Relaxed structures from a DFT study of an N dangling bond (backed by two Si) near the interface of Si3N4 on the polar faces of GaN

They can include metastable forms and reference structures, such as a clean host or a free molecule. Learned potentials proposed many of the starting structures, and made any amorphous part.

A reaction's end (Ga75H22N146Si50, net moment 1 μB), relaxed in r2SCAN:
293
Lattice="11.4786 0 0 -0.4415 11.4701 0 -0.2932 -0.2245 23.9293" pbc="T T T"
H 7.246 10.303 0.024
N 10.159 1.233 0.445
N 0.032 6.63 0.546
N 9.181 4.406 0.688
N 1.685 0.434 0.842
N 6.991 1.967 0.799
N 3.836 2.715 0.841
N 0.76 3.567 0.838
N 6.129 4.982 0.768
N 2.166 8.858 0.833
N 10.538 9.637 0.784
N 4.3 11.092 0.783
N 3.056 5.778 0.866
N 8.303 7.357 0.929
N 5.263 8.08 0.895
N 7.416 10.406 1.013
Ga 8.736 2.5 1.252
Ga 10.134 7.841 1.349
Ga 9.232 10.974 1.318
Ga 6.527 0.275 1.448
Ga 0.402 1.68 1.361
Ga 5.689 3.172 1.411
Ga 10.949 4.876 1.421
Ga 4.75 6.263 1.416
Ga 1.783 7.031 1.367
Ga 0.841 10.185 1.387
Ga 3.371 0.903 1.457
Ga 2.582 4.087 1.467
Ga 7.844 5.562 1.462
Ga 3.916 9.34 1.494
Ga 6.997 8.616 1.559
N 0.356 1.743 3.339
N 8.796 2.506 3.27
N 10.967 4.834 3.341
N 10.106 7.848 3.311
N 9.221 10.939 3.298
N 6.531 0.198 3.402
N 3.473 0.95 3.408
N 5.652 3.262 3.371
N 2.57 4.004 3.409
N 7.874 5.551 3.381
N 4.814 6.318 3.386
N 1.692 7.092 3.353
N 3.909 9.367 3.414
N 0.815 10.126 3.362
N 7.002 8.614 3.463
Ga 1.681 0.452 3.991
Ga 10.091 1.239 3.993
Ga 7.012 1.998 3.96
Ga 3.9 2.736 4.032
Ga 0.803 3.511 4
Ga 9.211 4.269 3.983
Ga 6.101 5.031 4.021
Ga 3.023 5.808 3.986
Ga -0.052 6.604 4.018
Ga 8.352 7.337 4.016
Ga 2.121 8.864 4.024
Ga 10.532 9.648 3.976
Ga 7.456 10.429 4.005
Ga 5.229 8.085 4.058
Ga 4.343 11.16 4.058
N 7.007 1.99 5.93
N 9.216 4.277 5.933
N 10.532 9.648 5.936
N 1.688 0.459 5.965
N 10.094 1.226 5.956
N 3.901 2.745 5.983
N 0.81 3.512 5.956
N 6.115 5.035 5.963
N 3.021 5.807 5.951
N -0.065 6.584 5.964
N 8.346 7.346 5.957
N 5.227 8.098 5.991
N 2.129 8.878 5.973
N 7.455 10.416 5.956
N 4.341 11.163 6.003
Ga 6.562 0.211 6.597
Ga 3.444 0.969 6.629
Ga 0.38 1.734 6.628
Ga 8.762 2.495 6.585
Ga 5.674 3.246 6.594
Ga 2.576 4.026 6.606
Ga 10.981 4.79 6.594
Ga 7.886 5.555 6.564
Ga 4.785 6.302 6.601
Ga 1.712 7.088 6.597
Ga 10.105 7.88 6.604
Ga 7.006 8.626 6.575
Ga 3.895 9.372 6.612
Ga 0.81 10.154 6.627
Ga 9.218 10.912 6.607
N 8.757 2.501 8.535
N 5.667 3.24 8.546
N 10.996 4.791 8.545
N 7.884 5.568 8.499
N 4.791 6.292 8.547
N 1.718 7.093 8.539
N 7 8.627 8.517
N 6.551 0.195 8.558
N 3.444 0.971 8.59
N 0.39 1.73 8.602
N 2.577 4.022 8.566
N 10.114 7.906 8.553
N 3.894 9.358 8.551
N 0.82 10.155 8.601
N 9.22 10.908 8.563
Ga 9.208 4.303 9.129
Ga -0.052 6.6 9.145
Ga 8.338 7.356 9.123
Ga 5.239 8.086 9.141
Ga 10.083 1.229 9.19
Ga 6.993 1.98 9.191
Ga 3.901 2.759 9.222
Ga 6.133 5.021 9.156
Ga 3.016 5.806 9.2
Ga 2.136 8.862 9.228
Ga 7.451 10.396 9.182
Ga 4.324 11.141 9.167
Ga 1.702 0.448 9.3
Ga 0.833 3.514 9.254
Ga 10.547 9.681 9.289
N 8.352 7.379 11.037
N 10.052 1.241 11.119
N 9.202 4.342 11.051
N 6.149 4.992 11.102
N 3.013 5.813 11.144
N -0.055 6.63 11.066
N 5.254 8.054 11.076
N 7.444 10.388 11.143
N 4.288 11.089 11.107
N 6.988 1.957 11.156
N 3.902 2.769 11.189
N 2.151 8.837 11.185
N 1.723 0.439 11.302
N 0.831 3.524 11.25
N 10.56 9.744 11.323
Ga 6.496 0.142 11.71
Ga 8.771 2.564 11.692
Ga 10.963 4.862 11.665
Ga 7.878 5.625 11.717
Ga 4.808 6.259 11.704
Ga 10.099 7.896 11.738
Ga 7.008 8.59 11.706
Ga 3.52 0.97 11.809
Ga 5.684 3.232 11.794
Ga 1.678 7.055 11.821
Ga 3.94 9.28 11.758
Ga 0.32 1.719 11.895
Ga 2.601 4.075 11.927
Ga 9.13 11.005 11.873
Ga 0.931 10.103 12.017
H 4.106 1.146 13.45
H 0.008 1.552 13.411
H 2.376 2.192 13.41
N 6.125 -0.104 13.526
N 8.916 2.953 13.542
N 10.806 5.165 13.604
N 8.091 5.775 13.631
N 5.033 6.116 13.596
N 10.011 7.8 13.634
N 6.997 8.285 13.596
H 1.891 1.714 13.716
N 1.405 7.126 13.743
N 4.062 8.681 13.748
N 5.595 3.165 13.845
N 2.961 4.327 13.805
N 9.031 -0.016 13.926
H -0.023 4.474 14.014
N 1.576 9.818 13.963
H 6.564 3.39 14.096
Si 9.144 4.561 14.086
H 4.269 9.622 14.122
Si 8.409 7.414 14.152
Si 5.506 7.619 14.196
Si 4.578 4.663 14.348
Si -0.209 6.813 14.273
Si 5.514 1.26 14.478
Si 2.388 8.332 14.483
H 9.339 10.972 14.474
Si 6.965 11.15 14.616
Si 8.805 1.706 14.688
N 7.218 1.349 15.227
N 0.558 3.431 15.309
Si 2.196 3.869 15.253
Si 0.89 10.589 15.257
N 1.52 0.799 15.515
N 10.667 10.647 15.675
N 3.386 2.705 15.824
N 9.175 4.323 15.757
N 4.64 0.406 15.891
N 10.073 1.834 15.896
N 5.694 7.639 15.91
N 8.473 7.851 15.859
N 6.598 10.159 15.937
N -0.389 6.775 16.022
N 4.71 4.821 16.083
Si 10.572 3.45 16.207
N 2.8 8.03 16.174
Si -0.107 0.819 16.261
Si 3.032 1.149 16.289
H 9.014 5.122 16.355
N 1.946 5.246 16.387
Si 7.041 8.575 16.448
Si 9.807 7.58 16.902
Si 4.374 7.912 16.905
N 1.286 10.027 16.9
Si 5.271 10.847 16.912
H 6.4 2.012 17.03
Si 4.546 3.322 16.963
Si 3.448 5.373 17.199
Si 0.489 5.732 17.157
Si -0.371 10.208 17.298
N 4.249 9.559 17.538
N 11.035 4.216 17.643
Si 2.509 9.159 17.605
N 5.694 2.331 17.702
H 6.804 6.04 17.848
N 2.597 1.335 17.931
N 10.308 8.915 17.941
N -0.155 0.328 17.994
N 9.389 6.44 18.098
N 4.059 6.679 18.102
N 6.855 0.106 18.172
N 3.498 3.976 18.181
N 7.089 8.752 18.161
H 2.034 0.601 18.334
N 0.602 6.731 18.594
H 8.72 2.134 18.677
Si 7.922 5.991 18.803
Si 2.668 2.718 18.934
Si 7.373 10.349 18.882
Si 5.918 1.263 19.144
N 9.625 2.199 19.136
Si 10.042 3.88 19.077
N 8.345 4.425 19.346
N 2.103 8.84 19.338
Si 10.357 0.682 19.419
Si 10.562 6.506 19.378
N 8.979 10.665 19.505
Si 10.112 9.291 19.645
Si 6.5 8.118 19.726
Si 4.274 6.269 19.827
Si 1.602 7.258 19.944
N 4.976 -0.07 19.952
N 1.291 3.021 19.96
N 3.799 2.298 20.131
N 10.92 4.973 20.092
N 5.422 4.895 20.169
N 2.563 5.849 20.274
N 7.495 6.855 20.26
N 9.899 7.768 20.324
N 4.891 7.916 20.273
N 6.639 9.748 20.321
N 6.392 2.469 20.361
Si 7.105 4.034 20.442
N 2.14 0.312 20.511
Si 1.123 4.645 20.616
N -0.028 9.885 20.599
Si 1.716 10.057 20.585
Si 3.774 0.735 20.798
Si 4.889 3.361 20.757
Si 4.779 9.733 20.805
N 10.986 0.932 21.136
Si 1.128 1.592 21.054
H -0.389 10.698 21.115
Si 8.693 7.37 21.477
H 0.165 8.227 21.525
N 0.705 7.362 21.566
N 3.137 9.871 21.678
Si 7.258 10.091 21.921
N 8.361 0.282 22.149
N 7.359 4.295 22.179
N 0.774 4.824 22.326
N 8.205 8.745 22.327
N 4.515 3.632 22.417
N 9.545 6.023 22.368
N 5.528 10.142 22.408
H 7.561 0.822 22.503
N 4.076 0.934 22.475
Si 9.801 1.256 22.501
N 1.672 2.297 22.538
N 10.118 3.031 22.522
H 5.492 6.116 22.567
Si -0.163 6.234 22.653
Si 8.966 4.393 22.841
Si 5.783 4.719 22.948
Si 3.426 2.401 23.048
Si 0.379 3.348 23.046
Si 4.049 10.823 22.962
H 1.931 8.632 23.74
H 10.173 9.398 23.692
H 7.955 7.286 23.847
H 5.007 7.911 23.805

A reaction's end (Ga75H22N146Si50, net moment 1 μB), relaxed in r2SCAN:
293
Lattice="11.4786 0 0 -0.4415 11.4701 0 -0.2932 -0.2245 23.9293" pbc="T T T"
H 7.248 10.31 0.025
N 10.16 1.23 0.45
N 0.032 6.628 0.545
N 9.182 4.402 0.688
N 1.686 0.434 0.843
N 6.993 1.966 0.798
N 3.838 2.714 0.84
N 0.761 3.566 0.839
N 6.131 4.981 0.762
N 2.168 8.859 0.831
N 10.539 9.637 0.784
N 4.303 11.092 0.785
N 3.058 5.778 0.862
N 8.304 7.357 0.927
N 5.265 8.081 0.893
N 7.418 10.406 1.015
Ga 8.737 2.499 1.255
Ga 10.135 7.841 1.347
Ga 9.233 10.973 1.321
Ga 0.403 1.679 1.362
Ga 5.692 3.172 1.408
Ga 10.949 4.875 1.419
Ga 4.753 6.263 1.411
Ga 1.785 7.031 1.363
Ga 0.842 10.184 1.387
Ga 6.529 0.275 1.451
Ga 3.373 0.902 1.457
Ga 2.584 4.088 1.464
Ga 7.845 5.562 1.458
Ga 3.918 9.339 1.494
Ga 6.999 8.617 1.559
N 0.358 1.746 3.339
N 8.798 2.508 3.271
N 10.969 4.837 3.34
N 1.695 7.095 3.348
N 10.108 7.852 3.309
N 9.223 10.943 3.3
N 6.535 0.202 3.404
N 3.476 0.952 3.406
N 5.657 3.265 3.369
N 2.573 4.007 3.407
N 7.876 5.554 3.378
N 4.818 6.322 3.381
N 3.912 9.369 3.412
N 0.817 10.128 3.362
N 7.004 8.618 3.463
Ga 1.684 0.455 3.989
Ga 10.094 1.242 3.994
Ga 7.015 2.001 3.962
Ga 3.904 2.739 4.027
Ga 0.805 3.514 3.998
Ga 9.212 4.272 3.981
Ga 6.104 5.035 4.019
Ga 3.027 5.813 3.98
Ga -0.049 6.608 4.012
Ga 8.353 7.34 4.015
Ga 2.124 8.867 4.021
Ga 10.533 9.652 3.977
Ga 7.459 10.432 4.008
Ga 5.232 8.088 4.057
Ga 4.346 11.162 4.057
N 7.013 1.995 5.934
N 9.217 4.281 5.932
N 3.027 5.816 5.944
N 10.533 9.657 5.937
N 1.692 0.466 5.962
N 10.098 1.232 5.958
N 3.908 2.75 5.976
N 0.814 3.519 5.954
N 6.118 5.04 5.961
N -0.061 6.592 5.958
N 8.346 7.351 5.955
N 5.231 8.104 5.991
N 2.134 8.885 5.97
N 7.459 10.422 5.96
N 4.347 11.167 6.001
Ga 6.564 0.216 6.601
Ga 3.45 0.974 6.623
Ga 0.385 1.74 6.625
Ga 8.769 2.5 6.591
Ga 5.679 3.251 6.593
Ga 2.585 4.034 6.592
Ga 10.981 4.8 6.584
Ga 7.888 5.56 6.563
Ga 4.789 6.309 6.599
Ga 1.716 7.095 6.592
Ga 10.106 7.885 6.597
Ga 7.009 8.633 6.577
Ga 3.899 9.379 6.613
Ga 0.814 10.16 6.622
Ga 9.221 10.921 6.613
N 8.769 2.504 8.546
N 5.676 3.246 8.545
N 2.592 4.035 8.548
N 10.992 4.808 8.532
N 7.886 5.575 8.5
N 4.797 6.301 8.546
N 1.723 7.101 8.534
N 10.112 7.913 8.544
N 7.003 8.638 8.52
N 6.553 0.204 8.562
N 3.451 0.979 8.579
N 0.398 1.744 8.6
N 3.898 9.368 8.553
N 0.824 10.163 8.594
N 9.223 10.924 8.575
Ga 9.21 4.311 9.13
Ga -0.049 6.615 9.136
Ga 8.34 7.364 9.121
Ga 5.241 8.095 9.143
Ga 10.1 1.24 9.209
Ga 7.001 1.987 9.193
Ga 3.905 2.763 9.215
Ga 0.843 3.542 9.215
Ga 6.135 5.028 9.157
Ga 3.022 5.815 9.198
Ga 2.14 8.872 9.226
Ga 7.451 10.407 9.188
Ga 4.324 11.152 9.177
Ga 1.714 0.457 9.29
Ga 10.552 9.685 9.279
N 8.349 7.385 11.037
N 9.204 4.348 11.055
N 6.149 4.996 11.107
N 3.019 5.823 11.142
N -0.054 6.655 11.055
N 5.254 8.061 11.079
N 4.284 11.105 11.114
N 10.09 1.259 11.163
N 7.002 1.968 11.161
N 3.905 2.772 11.171
N 0.849 3.595 11.198
N 2.153 8.846 11.184
N 7.439 10.404 11.157
N 1.73 0.447 11.283
N 10.561 9.743 11.297
Ga 10.963 4.893 11.649
Ga 6.485 0.162 11.719
Ga 8.783 2.572 11.707
Ga 7.877 5.632 11.718
Ga 4.808 6.265 11.706
Ga 10.096 7.909 11.731
Ga 7.006 8.597 11.708
Ga 5.678 3.23 11.779
Ga 1.681 7.063 11.818
Ga 3.939 9.293 11.758
Ga 3.506 0.982 11.861
Ga 0.392 1.8 11.857
Ga 2.616 4.076 11.918
Ga 9.141 11.005 11.86
Ga 0.932 10.114 12.013
H 0.1 0.467 13.391
H -0.547 11.191 13.445
N 6.08 -0.026 13.543
H 3.831 1.151 13.458
N 8.942 2.945 13.561
N 10.794 5.201 13.585
N 8.087 5.778 13.636
N 5.015 6.1 13.602
N 10.002 7.825 13.63
N 6.986 8.281 13.597
N 1.406 7.119 13.741
N 4.063 8.674 13.75
N 2.95 4.273 13.795
N 5.572 3.138 13.856
N 8.985 -0.015 13.951
H -0.013 4.534 13.995
N 1.577 9.801 13.981
H 6.542 3.373 14.098
Si 9.151 4.57 14.084
H 4.265 9.611 14.133
Si 8.406 7.422 14.153
Si 5.499 7.605 14.198
Si -0.216 6.836 14.267
H 0.445 2.642 14.422
Si 4.556 4.645 14.351
Si 2.39 8.324 14.49
H 9.265 10.945 14.504
Si 5.542 1.311 14.552
Si 6.926 11.169 14.626
Si 8.801 1.705 14.722
N 0.543 3.374 15.131
N 7.213 1.371 15.273
Si 2.168 3.887 15.255
Si 0.885 10.571 15.274
N 1.49 0.788 15.503
N 9.205 4.318 15.749
N 10.659 10.605 15.721
N 3.355 2.713 15.838
N 4.628 0.427 15.904
N 10.08 1.813 15.91
N 5.695 7.631 15.911
N 8.471 7.859 15.861
N 6.57 10.161 15.931
N -0.389 6.782 16.018
N 4.699 4.811 16.084
Si 10.609 3.436 16.166
N 2.804 8.023 16.178
Si -0.129 0.774 16.3
Si 2.997 1.154 16.279
H 9.055 5.105 16.367
N 1.943 5.233 16.39
Si 7.035 8.579 16.446
Si 9.805 7.578 16.905
Si 4.376 7.906 16.906
N 1.298 10.022 16.919
Si 5.256 10.847 16.923
Si 4.525 3.317 16.974
H 6.402 2.033 17.054
Si 3.439 5.374 17.198
Si 0.495 5.734 17.152
Si -0.354 10.179 17.334
N 4.249 9.553 17.544
N 11.072 4.185 17.608
Si 2.515 9.146 17.616
N 5.68 2.335 17.715
H 6.808 6.032 17.838
N 2.577 1.336 17.928
N -0.148 0.302 18.026
N 10.311 8.893 17.965
N 9.395 6.419 18.089
N 4.059 6.674 18.103
N 6.849 0.103 18.176
N 3.485 3.98 18.192
N 7.087 8.752 18.159
H 2.039 0.593 18.347
N 0.605 6.724 18.591
H 8.727 2.12 18.678
Si 7.924 5.975 18.795
Si 2.662 2.713 18.936
Si 7.367 10.344 18.887
Si 10.057 3.866 19.049
N 9.635 2.187 19.13
Si 5.907 1.257 19.151
N 8.35 4.408 19.333
N 2.103 8.83 19.348
Si 10.355 0.668 19.436
Si 10.564 6.494 19.374
N 8.973 10.653 19.518
Si 6.499 8.108 19.724
Si 10.105 9.277 19.663
Si 4.274 6.257 19.827
Si 1.603 7.247 19.948
N 4.971 -0.083 19.955
N 1.29 3.008 19.968
N 3.805 2.285 20.121
N 10.923 4.957 20.075
N 5.425 4.884 20.166
N 2.563 5.839 20.276
N 7.496 6.843 20.25
N 9.898 7.748 20.328
N 4.891 7.905 20.276
N 6.634 9.737 20.324
N 6.395 2.457 20.367
Si 7.112 4.02 20.436
N 2.137 0.302 20.515
Si 1.119 4.635 20.614
N -0.032 9.871 20.616
Si 1.715 10.046 20.595
Si 3.771 0.726 20.799
Si 4.891 3.351 20.755
Si 4.777 9.721 20.809
N 10.985 0.92 21.148
Si 1.126 1.582 21.061
H -0.39 10.687 21.13
Si 8.69 7.352 21.476
H 0.166 8.217 21.526
N 0.704 7.352 21.567
N 3.135 9.861 21.687
Si 7.257 10.079 21.922
N 8.361 0.27 22.157
N 7.362 4.287 22.174
N 0.769 4.817 22.323
N 8.201 8.729 22.324
N 4.515 3.626 22.413
N 9.544 6.011 22.368
N 5.527 10.134 22.411
H 7.561 0.808 22.512
N 4.075 0.929 22.475
Si 9.8 1.247 22.509
N 1.673 2.289 22.542
N 10.118 3.022 22.525
H 5.494 6.111 22.559
Si -0.165 6.226 22.652
Si 8.966 4.383 22.84
Si 5.785 4.714 22.941
Si 3.426 2.397 23.048
Si 0.378 3.341 23.047
Si 4.05 10.818 22.964
H 1.934 8.635 23.738
H 10.176 9.398 23.692
H 7.956 7.29 23.846
H 5.011 7.914 23.802

A reaction's end (Ga75H22N146Si50, net moment 1 μB), relaxed in r2SCAN:
293
Lattice="11.4786 0 0 -0.4415 11.4701 0 -0.2932 -0.2245 23.9293" pbc="T T T"
H 7.248 10.312 0.025
N 10.16 1.23 0.45
N 0.032 6.628 0.545
N 9.182 4.402 0.689
N 1.686 0.434 0.843
N 6.993 1.966 0.797
N 3.839 2.714 0.841
N 0.762 3.566 0.839
N 6.131 4.981 0.763
N 2.168 8.859 0.831
N 10.539 9.637 0.784
N 4.303 11.092 0.785
N 3.058 5.778 0.863
N 8.304 7.357 0.928
N 5.265 8.081 0.893
N 7.418 10.407 1.015
Ga 8.738 2.499 1.255
Ga 10.135 7.841 1.347
Ga 9.233 10.973 1.322
Ga 0.404 1.679 1.363
Ga 5.692 3.172 1.409
Ga 10.95 4.875 1.42
Ga 4.753 6.263 1.411
Ga 1.785 7.031 1.363
Ga 0.842 10.184 1.388
Ga 6.529 0.276 1.451
Ga 3.373 0.902 1.458
Ga 2.584 4.087 1.464
Ga 7.845 5.562 1.458
Ga 3.918 9.339 1.494
Ga 6.999 8.617 1.559
N 0.358 1.746 3.339
N 8.798 2.508 3.272
N 10.969 4.837 3.34
N 1.695 7.095 3.348
N 10.108 7.852 3.31
N 9.223 10.943 3.3
N 6.535 0.202 3.404
N 3.476 0.952 3.407
N 5.657 3.265 3.369
N 2.573 4.007 3.407
N 7.877 5.554 3.379
N 4.818 6.322 3.382
N 3.912 9.369 3.413
N 0.817 10.128 3.362
N 7.004 8.618 3.463
Ga 1.684 0.455 3.99
Ga 10.094 1.242 3.994
Ga 7.015 2.001 3.963
Ga 3.904 2.739 4.027
Ga 0.806 3.514 3.998
Ga 9.212 4.272 3.982
Ga 6.104 5.035 4.02
Ga 3.027 5.813 3.98
Ga -0.049 6.608 4.013
Ga 8.354 7.34 4.015
Ga 2.124 8.867 4.021
Ga 10.534 9.652 3.977
Ga 7.459 10.432 4.009
Ga 5.232 8.088 4.057
Ga 4.346 11.162 4.058
N 7.013 1.995 5.934
N 9.217 4.281 5.932
N 3.027 5.816 5.944
N 10.533 9.657 5.938
N 1.692 0.466 5.962
N 10.098 1.232 5.958
N 3.908 2.75 5.977
N 0.814 3.519 5.954
N 6.119 5.04 5.961
N -0.061 6.592 5.958
N 8.346 7.351 5.955
N 5.231 8.104 5.991
N 2.134 8.885 5.97
N 7.459 10.422 5.961
N 4.347 11.167 6.001
Ga 6.564 0.216 6.601
Ga 3.45 0.974 6.623
Ga 0.385 1.74 6.625
Ga 8.769 2.5 6.591
Ga 5.679 3.251 6.594
Ga 2.585 4.034 6.593
Ga 10.981 4.8 6.584
Ga 7.888 5.561 6.564
Ga 4.789 6.309 6.6
Ga 1.717 7.095 6.592
Ga 10.106 7.885 6.598
Ga 7.009 8.633 6.577
Ga 3.899 9.379 6.614
Ga 0.814 10.16 6.623
Ga 9.221 10.921 6.614
N 8.769 2.504 8.546
N 5.676 3.246 8.545
N 2.592 4.035 8.548
N 10.992 4.808 8.533
N 7.886 5.574 8.501
N 4.797 6.301 8.546
N 1.723 7.101 8.535
N 10.112 7.913 8.544
N 7.004 8.638 8.52
N 6.554 0.204 8.563
N 3.451 0.979 8.579
N 0.398 1.743 8.601
N 3.898 9.367 8.553
N 0.824 10.163 8.595
N 9.223 10.924 8.575
Ga 9.211 4.311 9.13
Ga -0.049 6.615 9.136
Ga 8.34 7.364 9.122
Ga 5.241 8.095 9.143
Ga 10.1 1.24 9.21
Ga 7.001 1.987 9.193
Ga 3.905 2.763 9.215
Ga 0.843 3.542 9.215
Ga 6.135 5.028 9.157
Ga 3.022 5.815 9.198
Ga 2.14 8.871 9.226
Ga 7.451 10.408 9.189
Ga 4.324 11.152 9.178
Ga 1.714 0.457 9.29
Ga 10.552 9.685 9.279
N 8.349 7.385 11.037
N 9.204 4.348 11.056
N 6.149 4.996 11.108
N 3.019 5.823 11.143
N -0.054 6.655 11.055
N 5.254 8.061 11.079
N 4.283 11.105 11.114
N 10.09 1.259 11.163
N 7.002 1.968 11.162
N 3.905 2.772 11.172
N 0.85 3.595 11.198
N 2.153 8.846 11.184
N 7.438 10.404 11.158
N 1.73 0.447 11.283
N 10.561 9.743 11.297
Ga 10.963 4.893 11.649
Ga 6.484 0.162 11.72
Ga 8.783 2.572 11.707
Ga 7.877 5.632 11.719
Ga 4.808 6.265 11.706
Ga 10.096 7.909 11.731
Ga 7.006 8.597 11.708
Ga 5.678 3.23 11.779
Ga 1.681 7.063 11.818
Ga 3.939 9.293 11.759
Ga 3.505 0.982 11.861
Ga 0.392 1.8 11.857
Ga 2.616 4.076 11.918
Ga 9.141 11.004 11.861
Ga 0.932 10.114 12.013
H 0.1 0.467 13.392
H -0.547 11.191 13.444
N 6.081 -0.026 13.544
H 3.83 1.151 13.457
N 8.942 2.944 13.562
N 10.794 5.201 13.585
N 8.087 5.778 13.636
N 5.015 6.1 13.602
N 10.002 7.825 13.631
N 6.987 8.28 13.597
N 1.406 7.119 13.742
N 2.95 4.273 13.795
N 4.063 8.674 13.75
N 5.573 3.138 13.857
N 8.986 -0.015 13.952
H -0.013 4.533 13.995
N 1.577 9.801 13.981
H 6.543 3.373 14.098
Si 9.151 4.57 14.084
H 4.265 9.611 14.133
Si 8.406 7.422 14.153
Si 5.5 7.605 14.199
Si -0.215 6.836 14.267
H 0.446 2.641 14.423
Si 4.556 4.645 14.352
Si 2.39 8.324 14.49
H 9.265 10.945 14.505
Si 5.543 1.311 14.553
Si 6.926 11.169 14.627
Si 8.802 1.705 14.723
N 0.543 3.374 15.131
N 7.214 1.37 15.274
Si 2.169 3.887 15.255
Si 0.885 10.57 15.274
N 1.49 0.788 15.504
N 9.205 4.318 15.75
N 10.659 10.605 15.722
N 3.355 2.713 15.839
N 4.629 0.428 15.904
N 10.081 1.813 15.911
N 5.696 7.632 15.911
N 8.472 7.859 15.861
N 6.571 10.161 15.932
N -0.388 6.782 16.018
N 4.7 4.811 16.085
Si 10.61 3.436 16.166
N 2.804 8.023 16.179
Si -0.128 0.774 16.302
Si 2.997 1.154 16.279
H 9.056 5.105 16.368
N 1.944 5.233 16.39
Si 7.036 8.578 16.447
Si 9.806 7.578 16.906
Si 4.376 7.906 16.907
N 1.297 10.022 16.919
Si 5.256 10.847 16.924
Si 4.526 3.317 16.975
H 6.403 2.033 17.055
Si 3.439 5.374 17.199
Si 0.496 5.734 17.152
Si -0.354 10.179 17.335
N 4.249 9.553 17.544
N 11.073 4.185 17.608
Si 2.515 9.146 17.616
N 5.681 2.335 17.716
H 6.808 6.032 17.838
N 2.577 1.336 17.928
N -0.147 0.302 18.027
N 10.311 8.893 17.966
N 9.396 6.419 18.089
N 4.059 6.674 18.103
N 6.849 0.103 18.177
N 3.485 3.981 18.192
N 7.087 8.752 18.159
H 2.036 0.595 18.347
N 0.606 6.724 18.592
H 8.727 2.12 18.679
Si 7.924 5.974 18.795
Si 2.662 2.713 18.936
Si 7.367 10.344 18.888
Si 10.058 3.866 19.05
N 9.636 2.187 19.13
Si 5.907 1.257 19.151
N 8.351 4.408 19.333
N 2.104 8.83 19.348
Si 10.355 0.668 19.437
Si 10.565 6.494 19.375
N 8.973 10.653 19.518
Si 6.499 8.107 19.724
Si 10.105 9.276 19.664
Si 4.274 6.256 19.827
Si 1.604 7.247 19.948
N 4.971 -0.083 19.955
N 1.291 3.008 19.968
N 3.806 2.284 20.121
N 10.923 4.957 20.075
N 5.426 4.883 20.166
N 2.564 5.839 20.277
N 7.496 6.842 20.25
N 9.898 7.748 20.329
N 4.891 7.904 20.276
N 6.634 9.737 20.324
N 6.396 2.456 20.368
Si 7.112 4.02 20.437
N 2.138 0.301 20.515
Si 1.119 4.635 20.615
N -0.032 9.871 20.617
Si 1.715 10.046 20.596
Si 3.771 0.725 20.799
Si 4.892 3.351 20.755
Si 4.777 9.72 20.81
N 10.985 0.92 21.148
Si 1.126 1.582 21.061
H -0.389 10.688 21.13
Si 8.69 7.352 21.477
H 0.166 8.217 21.526
N 0.705 7.351 21.567
N 3.135 9.861 21.687
Si 7.258 10.078 21.922
N 8.362 0.269 22.157
N 7.362 4.287 22.175
N 0.77 4.816 22.324
N 8.202 8.729 22.325
N 4.515 3.626 22.414
N 9.545 6.011 22.369
N 5.528 10.133 22.411
H 7.562 0.805 22.517
N 4.075 0.929 22.476
Si 9.8 1.247 22.509
N 1.673 2.289 22.542
N 10.118 3.022 22.526
H 5.495 6.111 22.559
Si -0.164 6.226 22.653
Si 8.967 4.383 22.84
Si 5.785 4.714 22.942
Si 3.427 2.396 23.049
Si 0.378 3.341 23.047
Si 4.05 10.818 22.965
H 1.934 8.635 23.738
H 10.176 9.399 23.692
H 7.956 7.29 23.846
H 5.011 7.914 23.803
